Relaxed point defects in Y2Ge2O7 (P43212)

Each is one defect in a periodic cell, named by the atoms that it adds and removes. Nearby atoms may have rearranged, and its site needn't be the most stable one. Unless it was free, the lattice is the bulk crystal's, which may come from another functional.

O in place of one Ge atom (Ge15O57Y16, charge -4), loosely relaxed in r2SCAN:
88
Lattice="6.8142 6.8142 0 -6.8142 6.8142 0 0 0 12.4101" pbc="T T T"
O -1.724 8.176 0.36
O -4.174 7.89 0.531
O 4.233 8.142 0.634
O -1.107 3.891 0.912
O -1.067 10.757 0.966
Y 4.485 6.002 1.135
Ge -2.38 9.539 1.271
Y -2.482 6.249 1.424
Ge -2.422 2.84 1.471
O 3.202 3.971 1.453
O -3.65 4.079 1.588
Y 1.005 4.303 1.599
O -0.206 6.301 1.628
Ge 1.052 7.535 1.558
O -0.072 13.286 1.559
Ge -5.483 7.532 1.666
Y 0.986 11.179 1.771
O 2.319 6.425 2.205
O 1.002 2.223 2.54
O -4.51 6.293 2.565
O 1.005 8.996 2.564
O -2.292 8.691 2.911
O -2.02 2.224 3.115
O 4.701 5.897 3.516
O -2.14 5.852 3.651
O 0.469 4.51 3.989
O 0.42 11.304 4.051
Y 2.621 5.813 4.424
Ge -0.692 12.621 4.527
O 2.915 3.621 4.583
Ge -0.651 5.783 4.559
O 0.58 7.03 4.628
Ge -2.738 9.12 4.596
Y -4.197 5.798 4.676
O -6.272 7.035 4.709
Ge 4.118 9.2 4.735
Y 0.856 2.41 4.774
Y 0.896 9.201 4.773
O 2.876 10.439 4.757
O -3.841 7.921 5.35
O 3.014 7.896 5.292
O -1.238 9.194 5.511
O -1.224 2.442 5.666
O 5.349 5.467 6.112
O -1.423 5.527 6.155
O 2.375 5.548 6.675
O -4.376 5.534 6.941
O 1.092 2.978 7.077
O 1.078 9.757 7.061
O 0.175 0.487 7.629
Y 2.392 7.613 7.612
O -3.132 9.778 7.622
Ge 2.356 4.099 7.669
Ge 5.741 6.085 7.75
O 0.216 7.3 7.663
Y -4.451 7.714 7.729
O 3.606 9.631 7.747
Ge -1.079 6.124 7.815
Y -1.014 9.304 7.844
Ge 2.324 10.826 7.799
Y -0.999 2.469 7.978
O 4.431 7.103 8.387
O -2.285 7.318 8.372
O -1.057 4.63 8.706
O -0.871 11.433 8.686
O 2.085 4.786 9.285
O 1.883 11.243 9.474
O -4.595 8.552 9.747
O 2.081 7.947 9.757
O -4.647 7.056 9.851
O -0.944 2.225 10.059
O -0.54 8.994 10.095
O -0.41 6.403 10.751
Ge 0.64 7.777 10.762
Y 4.159 7.82 10.774
Y -2.75 7.892 10.779
Y -0.667 11.146 10.945
Y -0.943 4.191 10.978
Ge 2.553 4.479 11.013
Ge -4.104 4.55 11.076
O -2.824 10.256 11.083
O -3.05 3.184 11.224
O -2.85 5.732 11.536
O 5.352 6.149 11.453
O 1.102 3.866 11.816
O 2.771 6.046 11.774
O 1.249 11.478 12.013
O 1.198 8.344 12.377

O in place of one Ge atom (Ge15O57Y16, charge -6), loosely relaxed in r2SCAN:
88
Lattice="6.8142 6.8142 0 -6.8142 6.8142 0 0 0 12.4101" pbc="T T T"
O -1.574 8.122 0.383
O 4.278 8.053 0.514
O 0.228 2.127 0.583
O -3.96 8.023 0.668
O -1.348 4.143 0.83
O -1.245 10.771 0.927
Ge -2.581 9.422 1.163
Ge -2.428 2.795 1.312
Y 4.447 5.984 1.442
Y -2.522 6.223 1.386
O -0.143 13.198 1.374
O -3.804 3.87 1.481
O 3.097 3.987 1.467
Ge -5.639 7.69 1.474
Y 0.836 3.939 1.606
Ge 0.972 7.464 1.618
Y 0.881 11.177 1.697
O -0.217 6.197 1.819
O -4.642 6.231 2.333
O 2.39 6.572 2.288
O 0.84 8.992 2.503
O 1.338 2.059 2.847
O -2.294 8.734 2.88
O -2.001 2.206 2.988
O -2.225 5.826 3.616
O 4.686 5.871 3.739
O 0.438 4.444 3.977
O 0.37 11.305 4.065
Ge -0.688 5.752 4.444
Y 2.53 5.784 4.432
Y -4.332 5.833 4.5
Ge -2.772 9.108 4.546
O 0.534 7.01 4.586
Ge 4.097 9.193 4.606
O 2.856 10.439 4.626
O 2.934 3.644 4.721
Y 0.87 9.195 4.703
O -6.329 6.999 4.765
Ge -0.724 12.544 4.816
Y 0.88 2.353 4.866
O 2.972 7.916 5.22
O -3.843 7.889 5.299
O -1.257 9.168 5.464
O -1.276 2.434 5.587
O -1.331 5.465 6.096
O -1.292 12.192 6.436
O 2.38 5.571 6.696
O -4.371 5.555 6.767
O 1.102 9.763 7.01
O 1.103 3.009 7.124
O 0.263 7.317 7.629
Y 2.427 7.67 7.582
O -3.159 9.695 7.634
O 0.206 0.51 7.669
Ge 2.414 4.102 7.659
Ge -1.011 6.11 7.731
O 3.607 9.688 7.718
Ge 2.34 10.889 7.676
Y -4.445 7.68 7.783
Y -1.019 9.297 7.751
Y -0.998 2.473 7.897
Ge 5.857 6.122 8.261
O 4.433 7.245 8.276
O -2.24 7.262 8.295
O -0.971 4.639 8.654
O -0.986 11.209 8.718
O 2.263 4.789 9.298
O 2.01 11.526 9.308
O 2.134 7.799 9.797
O -4.441 7.93 9.78
O -0.862 2.363 9.986
O 6.005 6.377 10.137
O -0.446 9.084 10.123
O -0.532 6.48 10.619
Y -2.617 7.806 10.72
Ge 0.629 7.782 10.737
Y 4.362 7.82 10.672
Y -0.918 4.246 10.944
Ge -4.183 4.483 10.98
Ge 2.706 4.474 11.014
Y -0.907 11.219 10.983
O -3.064 3.163 11.052
O -2.908 10.004 11.143
O -3.028 5.732 11.498
O 3.814 5.748 11.589
O 1.168 4.519 11.815
O 1.129 11.234 11.866
O 1.353 7.966 12.359

O in place of one Ge atom (Ge15O57Y16, charge +3, atomic moments summing to 0.9 μB), loosely relaxed in r2SCAN:
88
Lattice="6.8142 6.8142 0 -6.8142 6.8142 0 0 0 12.4101" pbc="T T T"
O -4.369 8.076 0.195
O 4.424 8.075 0.42
O -2.975 8.078 0.735
O -1.075 3.851 0.911
O -1.095 10.578 0.909
O -0.073 13.218 1.158
Ge -2.34 2.688 1.426
O -3.61 3.89 1.503
Y -2.409 5.836 1.519
Y 4.453 6.117 1.458
O -0.279 6.371 1.51
O 3.185 4.109 1.606
Ge -5.555 7.469 1.587
Ge 1.029 7.543 1.612
Ge -2.443 9.679 1.623
Y 0.989 4.362 1.715
Y 1.037 11.044 1.693
O 2.298 6.44 2.219
O -4.506 6.259 2.348
O 1.019 2.149 2.454
O 0.943 8.995 2.577
O 4.694 8.697 3.006
O -2.051 8.821 3.106
O 4.705 5.846 3.646
O -2.14 5.798 3.717
O 0.44 4.514 3.986
O 0.436 11.339 3.987
Y 2.559 5.804 4.528
O 2.89 3.608 4.635
Y -4.235 5.742 4.582
Ge 4.071 9.117 4.638
O 2.871 10.391 4.593
Y 0.87 2.425 4.729
Ge -0.674 5.749 4.677
O 0.529 7.018 4.742
Ge -2.721 9.159 4.749
Ge -0.69 12.546 4.661
O -6.299 7.019 4.828
Y 0.843 9.208 4.79
O -3.843 7.891 5.327
O 2.979 7.883 5.328
O -1.248 2.445 5.546
O -1.251 9.233 5.679
O -1.359 5.377 6.293
O -1.393 12.167 6.256
O 2.393 5.544 6.761
O -4.42 5.56 6.776
O 1.08 2.953 7.044
O 1.057 9.798 7.109
Y -4.43 7.67 7.519
Y 2.314 7.654 7.591
O 0.149 0.51 7.668
Y -1.081 2.66 7.732
Ge 2.331 4.072 7.707
O 3.579 9.684 7.745
Ge 2.327 10.903 7.727
O -3.233 9.646 7.805
Ge -1.116 6.123 7.902
Ge 5.657 6.105 7.85
O 0.107 7.37 7.868
Y -1.029 9.413 7.901
O 4.44 7.277 8.383
O -2.456 7.173 8.533
O -0.982 4.636 8.835
O -1.045 11.502 8.862
O 2.059 4.747 9.341
O -4.75 4.811 9.337
O 2.104 7.819 9.838
O -5.105 8.006 9.813
O -0.434 2.231 10.098
O 6.561 6.768 10.229
O -0.499 9.145 10.216
O 0.503 1.131 10.513
Y 4.163 7.852 10.644
Y -2.634 7.786 10.722
O -2.799 3.221 10.85
Ge 0.643 7.893 10.802
Ge -4.064 4.447 10.943
O -0.615 6.666 10.926
Y -0.804 4.478 11.038
Ge 2.774 4.458 10.95
O -2.881 9.954 10.988
Y -0.819 11.186 11.049
O 3.988 5.712 11.479
O -2.977 5.728 11.584
O 1.292 4.424 11.899
O 1.26 11.154 11.866
O 1.366 8.21 12.401

O in place of one Ge atom (Ge15O57Y16, charge +1, atomic moments summing to 0.9 μB), loosely relaxed in r2SCAN:
88
Lattice="6.8142 6.8142 0 -6.8142 6.8142 0 0 0 12.4101" pbc="T T T"
O 1.283 8.265 0.008
O -4.358 8.1 0.256
O 4.406 8.053 0.454
O -2.951 8.094 0.746
O -1.1 3.85 0.905
O -1.124 10.585 0.902
O -0.086 13.249 1.272
Ge -2.371 2.688 1.423
Y 4.448 6.084 1.405
O -3.643 3.889 1.519
Y -2.422 5.817 1.458
O 3.156 4.103 1.607
O -0.3 6.392 1.556
Ge 1.013 7.56 1.618
Ge -2.458 9.684 1.632
Y 0.966 4.37 1.674
Ge -5.551 7.485 1.657
Y 1.004 11.066 1.729
O 2.289 6.441 2.183
O -4.483 6.256 2.356
O 1.042 2.2 2.46
O 0.948 9.008 2.59
O 4.694 8.754 3.028
O -2.068 8.864 3.135
O -2.157 5.809 3.649
O 4.688 5.832 3.592
O 0.432 4.525 3.971
O 0.421 11.313 3.994
Y 2.571 5.821 4.505
Y -4.226 5.778 4.605
Ge -0.684 5.789 4.601
O -6.279 7.044 4.573
O 0.543 7.036 4.648
O 2.868 10.42 4.63
Ge -0.678 12.592 4.585
O 2.876 3.627 4.673
Ge 4.082 9.155 4.668
Y 0.834 2.42 4.757
Ge -2.738 9.177 4.782
Y 0.849 9.22 4.811
O 2.984 7.9 5.323
O -3.863 7.909 5.356
O -1.248 2.49 5.573
O -1.25 9.22 5.686
O -1.467 5.572 6.19
O -1.386 12.238 6.18
O 2.383 5.576 6.73
O -4.408 5.564 6.838
O 1.09 2.982 7.059
O 1.073 9.788 7.086
O 0.183 0.541 7.623
Y -4.486 7.695 7.586
Y 2.367 7.651 7.633
Ge 2.342 4.107 7.68
Ge 2.331 10.879 7.749
Ge 5.75 6.137 7.789
Ge -1.122 6.189 7.832
O 0.153 7.387 7.814
O -3.227 9.685 7.761
O 3.592 9.668 7.788
Y -1.019 2.585 7.877
Y -1.027 9.404 7.903
O 4.465 7.211 8.389
O -2.41 7.275 8.495
O -1.032 4.71 8.735
O -1.016 11.492 8.772
O 2.059 4.766 9.316
O 1.921 11.431 9.391
O -4.841 7.436 9.92
O 2.146 7.786 9.868
O -0.771 2.373 10.01
O -0.47 9.125 10.203
O -0.127 13.457 10.443
Y 4.32 7.939 10.617
O -5.973 7.526 10.733
Y -2.592 7.773 10.717
Ge 0.662 7.849 10.792
Y -0.851 4.308 10.924
Ge 2.777 4.483 10.928
O -0.593 6.621 10.908
O -2.903 9.948 10.923
Ge -4.151 4.475 11.005
Y -0.82 11.187 10.972
O -2.972 3.211 11.08
O 4.023 5.705 11.447
O -3.016 5.752 11.57
O 1.293 4.437 11.875
O 1.179 11.276 11.938

O in place of one Ge atom (Ge15O57Y16, charge -1, atomic moments summing to 0.9 μB), loosely relaxed in r2SCAN:
88
Lattice="6.8142 6.8142 0 -6.8142 6.8142 0 0 0 12.4101" pbc="T T T"
O 1.296 8.206 0.002
O 4.368 8.037 0.534
O -2.473 8.061 0.567
O -1.096 3.842 0.866
O -1.101 10.655 0.874
Ge -2.388 2.728 1.418
Y -2.417 5.953 1.387
Y 4.398 5.968 1.368
O -3.64 3.948 1.533
O 3.175 3.953 1.504
Ge -2.378 9.55 1.477
Y 0.989 4.298 1.639
O -0.238 6.297 1.583
Ge 1.03 7.507 1.615
Y 0.995 11.038 1.713
Ge -5.785 7.389 1.768
O -0.267 13.045 1.796
O 2.3 6.372 2.175
O -4.478 6.325 2.322
O 1.003 2.176 2.446
O 1.002 8.97 2.577
O -2.035 8.914 3.108
O 4.746 8.873 3.052
O -2.163 5.821 3.618
O 4.611 5.815 3.616
O 0.444 4.496 3.955
O 0.437 11.291 4.005
Ge -0.676 5.774 4.539
Y 2.554 5.819 4.501
O -6.285 7.046 4.487
Ge -0.688 12.59 4.497
Y -4.223 5.806 4.581
O 0.541 7.034 4.571
O 2.876 3.635 4.661
Ge -2.717 9.191 4.737
Ge 4.1 9.183 4.682
O 2.881 10.443 4.676
Y 0.864 2.405 4.781
Y 0.866 9.213 4.813
O -3.85 7.925 5.298
O 2.983 7.918 5.303
O -1.232 2.444 5.601
O -1.229 9.22 5.662
O -1.349 12.261 6.134
O -1.375 5.523 6.156
O 2.413 5.603 6.713
O -4.353 5.588 6.808
O 1.117 3.012 7.047
O 1.11 9.821 7.089
O 0.221 0.547 7.583
Y 2.435 7.677 7.629
Ge 2.378 4.125 7.653
Ge 5.792 6.146 7.74
O 0.254 7.386 7.706
Y -4.423 7.714 7.694
O -3.145 9.763 7.673
Ge 2.378 10.916 7.731
Ge -1.025 6.186 7.781
O 3.63 9.692 7.778
Y -0.97 2.568 7.895
Y -0.983 9.396 7.894
O 4.502 7.191 8.386
O -2.257 7.332 8.382
O -0.971 4.709 8.698
O -0.903 11.535 8.766
O 2.091 4.798 9.279
O 2.02 11.554 9.358
O 2.174 7.819 9.847
O -4.521 7.903 9.789
O -0.829 2.36 9.997
O -0.408 9.145 10.175
Y -2.599 7.811 10.719
Y 4.324 7.932 10.672
O -0.509 6.566 10.804
Ge 0.681 7.842 10.769
Y -0.878 4.295 10.914
Ge 2.758 4.453 10.897
O -2.821 10.022 10.887
Ge -4.141 4.502 11.002
Y -0.831 11.214 10.976
O -3.013 3.191 11.125
O 6.36 6.726 11.313
O 0.571 0.858 11.366
O -2.951 5.727 11.521
O 3.919 5.728 11.453
O 1.27 4.343 11.829
O 1.183 11.236 11.914
O -5.244 7.379 12.397

O in place of one Ge atom (Ge15O57Y16, charge -3, atomic moments summing to 0.8 μB), loosely relaxed in r2SCAN:
88
Lattice="6.8142 6.8142 0 -6.8142 6.8142 0 0 0 12.4101" pbc="T T T"
O -1.702 8.183 0.366
O -4.159 7.907 0.512
O 4.256 8.148 0.617
O -1.097 3.893 0.905
O -1.062 10.765 0.956
Y 4.499 6.019 1.2
Ge -2.372 9.541 1.283
O 3.213 3.979 1.449
Y -2.47 6.24 1.433
Ge -2.408 2.838 1.474
O -0.062 13.298 1.489
O -3.642 4.074 1.571
Y 1.008 4.299 1.627
O -0.203 6.296 1.63
Ge -5.469 7.537 1.642
Ge 1.047 7.535 1.567
Y 0.996 11.183 1.779
O 2.324 6.418 2.188
O 1.004 2.216 2.531
O -4.517 6.292 2.549
O 1.006 9 2.556
O -2.29 8.689 2.913
O -2.013 2.218 3.116
O 4.706 5.908 3.539
O -2.142 5.854 3.652
O 0.461 4.514 3.994
O 0.412 11.307 4.045
Y 2.611 5.813 4.43
O 2.907 3.619 4.583
Ge -0.658 5.787 4.57
O 0.576 7.032 4.636
Ge -2.744 9.121 4.596
Ge -0.692 12.615 4.561
Y -4.197 5.794 4.667
O -6.273 7.03 4.729
Ge 4.112 9.197 4.733
O 2.87 10.436 4.749
Y 0.839 2.409 4.76
Y 0.887 9.206 4.772
O 3.008 7.895 5.294
O -3.845 7.92 5.353
O -1.248 9.196 5.516
O -1.233 2.44 5.669
O 5.356 5.444 6.143
O -1.439 5.536 6.163
O 2.365 5.546 6.677
O -4.391 5.537 6.932
O 1.085 2.964 7.067
O 1.07 9.758 7.065
Y 2.376 7.617 7.601
O -3.157 9.752 7.646
O 0.166 0.484 7.662
Ge 2.344 4.091 7.656
O 0.189 7.309 7.691
Y -4.469 7.713 7.677
Ge -1.102 6.126 7.826
Ge 5.728 6.085 7.776
Y -1.029 9.312 7.832
O 3.594 9.635 7.771
Ge 2.314 10.832 7.799
Y -1.009 2.478 7.968
O 4.418 7.112 8.399
O -2.326 7.297 8.407
O -1.057 4.629 8.713
O -0.895 11.431 8.717
O 2.07 4.76 9.282
O 1.87 11.275 9.472
O 2.076 7.942 9.755
O -4.629 8.536 9.76
O -4.693 7.101 9.863
O -0.917 2.228 10.065
O -0.543 8.995 10.099
Y 4.148 7.882 10.748
O -0.435 6.42 10.759
Ge 0.636 7.777 10.752
Y -2.706 7.879 10.802
Y -0.645 11.089 10.948
Y -0.932 4.203 10.977
Ge 2.591 4.44 10.978
Ge -4.106 4.554 11.069
O -2.801 10.214 11.054
O -3.04 3.203 11.188
O 5.328 6.152 11.448
O -2.861 5.74 11.532
O 2.962 6.009 11.707
O 1.133 3.944 11.826
O 1.246 11.469 12.009
O 1.243 8.289 12.363

O in place of one Ge atom (Ge15O57Y16, charge -5, atomic moments summing to 0.8 μB), loosely relaxed in r2SCAN:
88
Lattice="6.8142 6.8142 0 -6.8142 6.8142 0 0 0 12.4101" pbc="T T T"
O 0.566 2.031 0.262
O -1.606 8.117 0.393
O 4.357 8.048 0.505
O -3.999 8.082 0.655
O -1.238 3.926 0.851
O -1.229 10.781 0.947
Ge -2.558 9.447 1.165
Ge -2.509 2.77 1.341
Y -2.493 6.209 1.396
O -0.143 13.235 1.383
O -3.77 3.966 1.487
O 3.114 3.988 1.496
Y 4.439 5.985 1.462
Ge -5.599 7.628 1.52
Y 0.902 4.047 1.617
Ge 0.963 7.461 1.598
O -0.221 6.172 1.72
Y 0.876 11.174 1.715
O 2.345 6.502 2.256
O -4.619 6.257 2.353
O 0.875 8.984 2.497
O 1.095 2.096 2.765
O -2.322 8.714 2.868
O 4.668 8.914 2.986
O -2.21 5.806 3.61
O 4.683 5.868 3.753
O 0.44 4.457 3.977
O 0.375 11.306 4.048
Ge -0.696 5.743 4.483
Y -4.315 5.818 4.54
Y 2.526 5.785 4.454
Ge -2.77 9.113 4.542
O 0.517 7.012 4.557
Ge 4.071 9.175 4.635
O 2.848 10.436 4.644
O 2.905 3.63 4.659
O -6.315 6.994 4.747
Y 0.861 9.195 4.719
Ge -0.715 12.541 4.816
Y 0.873 2.35 4.87
O 2.942 7.91 5.248
O -3.857 7.897 5.275
O -1.26 9.178 5.456
O -1.275 2.432 5.57
O -1.356 5.464 6.117
O -1.256 12.172 6.441
O 2.376 5.566 6.701
O -4.369 5.563 6.789
O 1.093 9.777 7.022
O 1.092 3.01 7.119
O 0.254 7.323 7.62
Y 2.422 7.67 7.588
O -3.169 9.692 7.597
O 0.204 0.515 7.677
Ge 2.406 4.097 7.664
O 3.603 9.691 7.722
Ge 2.336 10.892 7.693
Ge -1.018 6.118 7.75
Y -4.448 7.687 7.788
Y -1.029 9.314 7.754
Y -1.006 2.477 7.891
Ge 5.854 6.126 8.267
O 4.429 7.247 8.271
O -2.246 7.27 8.313
O -0.97 4.642 8.663
O -1.047 11.215 8.735
O 2.262 4.769 9.309
O 2.005 11.526 9.33
O 2.135 7.795 9.797
O -4.438 7.966 9.787
O -0.883 2.378 9.991
O 6.014 6.391 10.125
O -0.44 9.099 10.129
O -0.526 6.491 10.627
Y 4.347 7.821 10.644
Y -2.605 7.816 10.708
Ge 0.633 7.794 10.733
Y -0.924 4.269 10.933
Ge -4.178 4.493 10.997
Ge 2.721 4.475 11.019
Y -0.894 11.232 10.975
O -3.074 3.164 11.106
O -2.897 10.008 11.201
O -3.007 5.734 11.529
O 3.828 5.753 11.6
O 1.179 4.538 11.826
O 1.135 11.28 11.892
O 1.347 8.011 12.359

Y in place of one O atom (Ge16O55Y17, charge +1), loosely relaxed in r2SCAN:
88
Lattice="6.8142 6.8142 0 -6.8142 6.8142 0 0 0 12.4101" pbc="T T T"
O 1.3 1.452 0.057
O 1.267 8.349 0.112
O 4.476 8.055 0.456
O -2.477 8.037 0.584
O -1.06 3.851 0.871
O -1.096 10.573 0.909
Ge -2.332 2.717 1.386
Y 4.374 5.974 1.399
O -3.586 3.932 1.49
Y -2.412 5.965 1.454
Ge -2.392 9.509 1.521
O -0.219 13.005 1.46
O 3.185 3.924 1.552
O -0.23 6.25 1.59
Ge -5.815 7.441 1.625
Y 1.055 10.88 1.558
Y 1.023 4.208 1.673
Ge 1.029 7.46 1.656
O 2.306 6.34 2.203
O -4.509 6.376 2.217
O 0.919 2.097 2.575
O 1.052 8.885 2.659
O 4.694 8.814 3.004
O -1.999 8.904 3.153
O 4.584 5.696 3.597
O -2.181 5.784 3.738
O 0.558 11.166 3.729
O 0.429 4.459 3.997
Ge -0.683 12.211 4.345
Y -4.337 5.787 4.467
Y 2.521 5.754 4.538
Ge -0.68 5.704 4.649
O -6.58 6.917 4.576
Ge 4.034 9.265 4.579
O 2.823 3.581 4.68
O 0.555 6.964 4.714
Ge -2.783 9.127 4.746
O 2.76 10.418 4.705
Y 0.842 2.32 4.789
Y 0.743 9.158 4.843
O -3.952 7.863 5.229
O 3.271 7.834 5.349
O -1.321 2.541 5.559
O -1.322 8.989 5.702
O -1.036 11.782 6.026
O -1.214 5.348 6.336
Y 5.349 7.077 6.36
O -4.33 5.61 6.695
O 2.967 5.784 6.746
O 0.484 1.592 6.956
O 1.083 9.822 7.084
Ge 2.165 4.302 7.577
Y -4.37 7.702 7.593
O -3.391 9.769 7.605
Ge 2.369 10.937 7.614
O 3.651 9.749 7.729
Y -0.943 3.023 7.842
O 0.294 7.448 7.764
Y 2.43 7.701 7.77
Y -1.146 9.599 7.843
Ge -0.999 6.298 7.858
O -2.254 7.436 8.411
O 4.859 7.55 8.424
Ge -0.196 12.982 8.736
O -1.047 4.909 8.923
O -1.133 11.494 8.973
O 2.338 5.161 9.247
O -4.741 4.826 9.25
O -4.608 7.828 9.837
O 2.21 7.945 9.966
O -0.338 2.454 10.169
O -0.459 9.176 10.209
O 6.477 6.635 10.613
Y 4.34 7.908 10.645
Y -2.51 7.871 10.741
Ge 0.782 1.234 10.807
O -2.82 3.254 10.874
Ge -4.053 4.501 10.878
Ge 2.78 4.593 10.854
O -0.483 6.695 10.948
Ge 0.699 7.98 10.86
O -2.934 10.03 10.898
Y -0.811 4.53 11.073
Y -0.908 11.165 11.126
O -2.967 5.77 11.534
O 3.974 5.775 11.535
O 1.316 4.489 11.834
O 1.26 11.212 11.778

Y in place of one O atom (Ge16O55Y17, charge +3), loosely relaxed in r2SCAN:
88
Lattice="6.8142 6.8142 0 -6.8142 6.8142 0 0 0 12.4101" pbc="T T T"
Y 2.381 2.382 0
O 1.423 8.241 0.001
O 4.504 8.07 0.567
O -2.572 8.159 0.563
O -1.075 3.918 0.896
O -1.017 10.556 0.865
Y -2.456 5.942 1.42
Y 4.321 5.976 1.41
Ge -5.982 7.332 1.387
Ge -2.295 2.737 1.511
O 3.212 3.834 1.518
O -3.59 3.915 1.527
O -0.285 6.417 1.513
Ge 1.034 7.569 1.609
O -0.357 12.93 1.642
Ge -2.187 9.544 1.676
Y 1.059 11.037 1.685
Y 0.879 4.491 1.809
O 1.067 2.182 2.018
O -4.598 6.365 2.051
O 2.248 6.378 2.198
O 0.971 9.001 2.585
O -1.911 2.13 3.144
O -1.985 8.782 3.223
O 4.612 5.799 3.634
O -2.202 5.865 3.633
O 0.359 4.498 3.964
O 0.438 11.326 3.985
Y -4.299 5.817 4.507
Y 2.559 5.837 4.542
O -6.312 7.079 4.466
Ge -0.694 12.602 4.543
O 2.832 3.6 4.603
Ge -0.733 5.802 4.594
O 0.515 7.029 4.63
Ge 4.107 9.202 4.74
O 2.881 10.45 4.655
Y 0.803 2.399 4.751
Ge -2.758 9.175 4.814
Y 0.849 9.236 4.812
O 2.974 7.926 5.3
O -3.882 7.908 5.386
O -1.236 2.396 5.7
O -1.261 9.277 5.701
O -1.383 5.43 6.205
O 5.526 5.526 6.205
O -4.42 5.579 6.708
O 2.461 5.553 6.708
O 1.093 2.931 7.027
O 1.113 9.789 7.112
Ge 2.361 4.056 7.596
Y 2.421 7.663 7.599
Y -4.416 7.615 7.664
Ge 2.389 10.923 7.668
Ge -1.01 6.082 7.815
O 0.216 7.33 7.78
O -3.214 9.646 7.805
O 3.636 9.696 7.755
O 0.264 0.504 7.939
Y -0.999 2.517 7.902
Ge 5.787 6.121 7.867
Y -0.976 9.374 7.868
O -2.315 7.175 8.445
O 4.51 7.252 8.424
O -0.948 4.613 8.777
O -1.016 11.427 8.776
O 1.97 4.831 9.186
O -4.673 4.913 9.263
O 2.187 7.787 9.827
O -0.436 9.063 10.21
O -0.446 2.217 10.356
O -4.63 7.882 10.387
Y -2.32 7.693 10.599
Ge 2.729 4.628 10.735
Y 4.226 7.874 10.722
O 6.119 6.459 10.762
Ge 0.755 7.85 10.802
O -2.898 3.226 10.881
Ge -4.076 4.521 10.898
O -0.395 6.53 10.899
O -2.981 10.026 10.892
Ge 0.521 0.834 11.02
Y -0.873 4.358 10.99
Y -0.839 11.135 11.002
O -2.896 5.742 11.514
O 3.745 5.797 11.543
O 1.344 4.244 11.846
O 1.256 11.318 11.84

Y in place of one O atom (Ge16O55Y17, charge +5), loosely relaxed in r2SCAN:
88
Lattice="6.8142 6.8142 0 -6.8142 6.8142 0 0 0 12.4101" pbc="T T T"
O 1.431 8.248 0
Y -4.728 8.897 -0.001
O -2.716 8.102 0.555
O 4.393 8.066 0.587
O -1.074 3.898 0.884
O -1.09 10.598 0.887
O 3.089 3.769 1.414
Y -2.437 5.951 1.43
Y 4.352 5.957 1.375
Ge -2.304 2.736 1.51
O -0.259 6.414 1.508
O -0.264 13.016 1.493
O -3.577 3.939 1.57
Ge 1.062 7.571 1.609
Ge -2.3 9.531 1.582
Y 1.067 11.021 1.628
Y 0.897 4.485 1.781
O 1.015 2.12 2.028
O 2.272 6.366 2.2
O -4.542 6.328 2.316
Ge -6.063 7.245 2.41
O 0.993 9.007 2.587
O -1.867 2.092 3.123
O -2.029 8.776 3.137
O 4.642 5.746 3.608
O -2.105 5.831 3.629
O 0.431 4.521 3.991
O 0.538 11.383 4.009
O -6.426 7.179 4.194
Y -4.102 5.707 4.541
Y 2.573 5.841 4.547
Ge -0.695 12.534 4.519
O 2.864 3.621 4.602
Ge -0.667 5.817 4.614
O 0.563 7.047 4.673
Ge 4.159 9.13 4.718
Ge -2.734 9.178 4.734
O 2.949 10.391 4.679
Y 0.883 9.236 4.803
Y 0.863 2.542 4.854
O -3.892 7.917 5.327
O 3.027 7.889 5.321
O -1.189 2.35 5.695
O -1.26 9.316 5.657
O -1.38 5.432 6.206
O 5.655 5.657 6.205
O -4.466 5.625 6.712
O 2.499 5.554 6.752
O 1.103 2.92 7.085
O 1.076 9.84 7.091
Y -4.272 7.676 7.557
Y 2.422 7.697 7.606
Ge 2.365 4.08 7.675
O 0.233 7.377 7.74
O 3.578 9.763 7.728
Ge 2.318 10.974 7.69
Ge -0.996 6.147 7.797
O -3.193 9.678 7.808
Y -1.108 2.714 7.866
Ge 5.719 6.12 7.89
Y -0.973 9.389 7.862
O 0.363 0.389 8.212
O -2.292 7.246 8.418
O 4.567 7.352 8.402
O -0.984 4.709 8.782
O -1.068 11.456 8.802
O 1.965 4.788 9.271
O -4.715 4.953 9.283
O 2.193 7.81 9.823
Ge 0.431 0.752 9.997
O -0.484 2.274 10.091
O -0.45 9.087 10.209
O -4.694 7.83 10.378
Y -2.33 7.71 10.63
O -2.876 3.238 10.839
Ge 2.717 4.514 10.827
Ge 0.756 7.879 10.8
Y 4.207 7.881 10.78
Ge -4.077 4.512 10.899
O -0.399 6.555 10.901
O 6.202 6.552 10.915
Y -0.864 4.378 10.981
O -3.046 9.904 10.998
Y -0.859 11.167 11.035
O -2.917 5.74 11.527
O 3.784 5.724 11.523
O 1.251 11.208 11.82
O 1.289 4.096 11.856
